Relaxed structures from a DFT study of the Σ19 (331)[1-10] symmetric tilt grain boundary in diamond-cubic Si

They can include metastable forms and reference structures, such as a clean host or a free molecule. Learned potentials proposed many of the starting structures, and made any amorphous part.

One form of the boundary (Si52), relaxed in r2SCAN:
{"group": "Cmcm", "cell": {"a": 3.85, "b": 16.78, "c": 32.549}, "sites": [["Si", "4c", 0, 0.149, 0.25], ["Si", "4c", 0, 0.2715, 0.75], ["Si", "8f", 0, 0.0021, 0.5907], ["Si", "8f", 0, 0.0514, 0.0243], ["Si", "8f", 0, 0.052, 0.1993], ["Si", "8f", 0, 0.1075, 0.1349], ["Si", "8f", 0, 0.2122, 0.6823], ["Si", "8f", 0, 0.2611, 0.5625], ["Si", "8f", 0, 0.3129, 0.6301], ["Si", "8f", 0, 0.317, 0.0521], ["Si", "8f", 0, 0.3651, 0.1701], ["Si", "8f", 0, 0.3692, 0.5155], ["Si", "8f", 0, 0.4193, 0.1021], ["Si", "8f", 0, 0.4761, 0.2135]]}

The boundary's supercell (Si156), relaxed in r2SCAN:
156
Lattice="5.7745 8.3901 0 -5.7745 8.3901 0 0 0 32.5489" pbc="T T T"
Si -1.926 7.53 0.468
Si 1.924 7.53 0.468
Si -0.001 15.92 0.469
Si -3.85 6.197 0.756
Si -0.001 6.197 0.756
Si 3.849 6.197 0.756
Si -3.85 10.588 1.761
Si 0 10.588 1.761
Si 3.849 10.588 1.761
Si -0.001 0.864 2.047
Si -1.925 9.255 2.047
Si 1.924 9.255 2.047
Si -0.001 5.321 2.954
Si -1.926 13.711 2.955
Si 1.924 13.711 2.955
Si -1.926 4.009 3.292
Si 1.923 4.01 3.292
Si -0.001 12.4 3.293
Si -1.925 8.355 4.208
Si 1.925 8.354 4.208
Si 0 16.744 4.208
Si -3.85 7.035 4.582
Si 0 7.035 4.582
Si 3.849 7.035 4.582
Si -1.925 3.138 5.49
Si 1.924 3.138 5.49
Si 0 11.528 5.49
Si 0 1.802 5.646
Si -1.925 10.192 5.646
Si 1.925 10.192 5.646
Si -3.849 6.124 6.796
Si 0.001 6.124 6.796
Si 3.85 6.124 6.795
Si -1.924 4.825 7.193
Si 1.925 4.825 7.193
Si 0.001 13.215 7.193
Si -0.002 0.869 7.743
Si -1.927 9.259 7.742
Si 1.923 9.26 7.743
Si -3.851 7.987 8.206
Si -0.002 7.987 8.206
Si 3.848 7.987 8.205
Si 0.001 2.494 9.396
Si -1.924 3.83 9.396
Si 1.926 3.829 9.396
Si -1.924 10.884 9.395
Si 1.926 10.884 9.395
Si 0.001 12.219 9.396
Si -3.847 7.983 10.585
Si 0.003 7.983 10.584
Si 3.852 7.983 10.584
Si 0.003 0.867 11.047
Si -1.922 9.257 11.047
Si 1.928 9.257 11.047
Si -1.925 4.823 11.599
Si 1.925 4.823 11.599
Si 0 13.213 11.599
Si -3.849 6.121 11.996
Si 0 6.121 11.996
Si 3.85 6.122 11.996
Si 0.001 1.798 13.144
Si -1.924 10.188 13.144
Si 1.925 10.188 13.144
Si -1.924 3.134 13.301
Si 1.926 3.134 13.301
Si 0.001 11.524 13.301
Si -3.849 7.031 14.21
Si 0.001 7.031 14.21
Si 3.851 7.031 14.209
Si -1.924 8.35 14.582
Si 1.926 8.35 14.582
Si 0.001 16.741 14.582
Si -1.924 4.005 15.499
Si 1.926 4.005 15.499
Si 0.001 12.395 15.499
Si 0.001 5.317 15.836
Si -1.924 13.707 15.836
Si 1.926 13.707 15.836
Si 0.001 0.86 16.743
Si 1.926 9.25 16.743
Si -1.924 9.25 16.743
Si -3.849 10.584 17.03
Si 0.001 10.583 17.03
Si 3.85 10.583 17.03
Si -3.849 6.193 18.035
Si 0 6.192 18.035
Si 3.85 6.192 18.035
Si -1.924 7.526 18.321
Si 1.925 7.525 18.322
Si 0.001 15.916 18.322
Si -1.924 3.069 19.229
Si 1.926 3.069 19.229
Si 0.001 11.459 19.229
Si 0.001 4.381 19.567
Si -1.923 12.77 19.567
Si 1.926 12.771 19.567
Si 0 0.036 20.483
Si -1.925 8.426 20.482
Si 1.925 8.425 20.483
Si -3.849 9.745 20.856
Si 0 9.745 20.856
Si 3.85 9.745 20.856
Si 0 5.253 21.764
Si -1.924 13.642 21.764
Si 1.925 13.643 21.764
Si -1.925 6.589 21.921
Si 1.925 6.588 21.92
Si 0 14.979 21.921
Si -3.85 10.657 23.07
Si -0.001 10.656 23.07
Si 3.849 10.656 23.07
Si -0.001 3.565 23.468
Si -1.925 11.955 23.468
Si 1.924 11.955 23.467
Si -1.923 7.521 24.017
Si 1.927 7.521 24.016
Si 0.002 15.911 24.017
Si -3.848 8.794 24.48
Si 0.002 8.794 24.48
Si 3.851 8.794 24.48
Si -0.001 4.561 25.67
Si -1.926 5.896 25.67
Si 1.924 5.896 25.67
Si -1.926 12.951 25.67
Si 1.924 12.95 25.67
Si -0.001 14.286 25.67
Si -3.852 8.797 26.859
Si -0.003 8.797 26.859
Si 3.847 8.797 26.859
Si -1.928 7.523 27.321
Si 1.922 7.523 27.321
Si -0.003 15.913 27.322
Si 0 3.567 27.873
Si -1.925 11.957 27.873
Si 1.925 11.957 27.873
Si -3.85 10.659 28.27
Si 0 10.659 28.27
Si 3.849 10.659 28.27
Si -1.925 6.592 29.418
Si 1.924 6.592 29.418
Si -0.001 14.982 29.419
Si -0.001 5.256 29.576
Si -1.926 13.646 29.575
Si 1.924 13.646 29.576
Si -3.851 9.749 30.484
Si -0.001 9.749 30.484
Si 3.849 9.749 30.484
Si -0.001 0.04 30.856
Si -1.926 8.43 30.856
Si 1.924 8.43 30.856
Si -0.001 4.385 31.773
Si -1.926 12.775 31.773
Si 1.924 12.775 31.773
Si -1.926 3.073 32.111
Si 1.924 3.074 32.111
Si -0.001 11.464 32.111

The cleaved cell (Si52, net moment 2 μB), relaxed in r2SCAN:
52
Lattice="3.8497 0 0 -1.9248 8.3901 0 0 0 45.5489" pbc="T T F"
Si 0.002 1.047 7.21
Si 0.002 8.196 7.599
Si 1.927 4.794 8.29
Si 0.002 6.073 8.489
Si 0.002 1.769 9.464
Si 1.927 3.062 9.833
Si 0.002 7.057 10.707
Si -1.923 8.387 11.009
Si 1.927 3.969 12.008
Si 0.002 5.295 12.302
Si 0.002 0.864 13.2
Si 1.927 2.18 13.543
Si 0.002 6.18 14.502
Si 1.927 7.518 14.778
Si 1.927 3.058 15.731
Si 0.002 4.373 16.047
Si 0.002 0.02 16.952
Si 1.927 1.336 17.344
Si 0.002 5.242 18.245
Si 1.927 6.577 18.4
Si 1.927 2.247 19.556
Si 0.002 3.548 19.947
Si 1.927 7.504 20.502
Si 1.927 0.386 20.967
Si 0.002 4.541 22.152
Si 1.927 5.878 22.157
Si 1.927 0.385 23.343
Si 1.927 7.505 23.811
Si 0.002 3.545 24.356
Si 1.927 2.245 24.753
Si 1.927 6.577 25.912
Si 0.002 5.24 26.053
Si 1.927 1.334 26.968
Si 0.002 0.018 27.367
Si 0.002 4.37 28.246
Si 1.927 3.059 28.575
Si 1.927 7.512 29.543
Si 0.002 6.167 29.796
Si 1.927 2.187 30.765
Si 0.002 0.877 31.112
Si 0.002 5.282 31.988
Si 1.927 3.957 32.319
Si 1.927 8.38 33.292
Si 0.002 7.05 33.554
Si 1.927 3.089 34.524
Si 0.002 1.765 34.86
Si 0.002 6.143 35.723
Si 1.927 4.852 36.085
Si 0.002 0.77 37.074
Si 0.002 7.881 37.26
Si 0.002 2.892 37.959
Si 1.927 4.135 38.338

The cleaved cell (Si52), relaxed in r2SCAN with forces of up to 0.13 eV/Å left:
52
Lattice="3.8497 0 0 -1.9248 8.3901 0 0 0 45.5489" pbc="T T F"
Si 1.917 0.614 7.182
Si -0.006 6.621 7.955
Si 1.919 5.323 8.201
Si -0.008 1.534 8.667
Si 1.917 3.107 9.063
Si -0.011 7.113 10.291
Si -0.011 0.064 10.54
Si 1.917 3.942 11.345
Si -0.008 5.26 11.731
Si -0.009 0.911 12.699
Si 1.916 2.221 12.984
Si -0.008 6.159 13.935
Si 1.916 7.507 14.207
Si 1.916 3.09 15.174
Si -0.009 4.392 15.513
Si 3.841 0.018 16.383
Si 1.916 1.342 16.766
Si -0.009 5.258 17.705
Si 1.916 6.591 17.851
Si 1.916 2.253 18.987
Si -0.009 3.553 19.39
Si 1.916 7.518 19.949
Si 1.916 0.399 20.41
Si -0.009 4.55 21.595
Si 1.916 5.888 21.599
Si 1.915 0.396 22.787
Si 1.915 7.513 23.255
Si -0.009 3.561 23.801
Si 1.916 2.261 24.19
Si 1.915 6.585 25.358
Si -0.01 5.247 25.512
Si 1.917 1.352 26.399
Si -0.008 0.039 26.794
Si -0.011 4.377 27.714
Si 1.913 3.056 28.028
Si 1.918 7.537 28.963
Si -0.005 6.205 29.237
Si 1.906 2.172 30.218
Si -0.021 0.851 30.576
Si 0.003 5.334 31.432
Si 1.932 4.013 31.684
Si 1.9 8.336 32.766
Si -0.028 7.013 33.12
Si 1.895 3.148 33.85
Si -0.026 1.827 34.157
Si -0.071 6.083 35.337
Si 1.854 4.748 35.574
Si 0.79 1.352 36.268
Si 0.018 7.847 36.884
Si 1.888 3.14 37.304
Si 1.902 8.346 38.142
Si -0.058 2.362 38.367
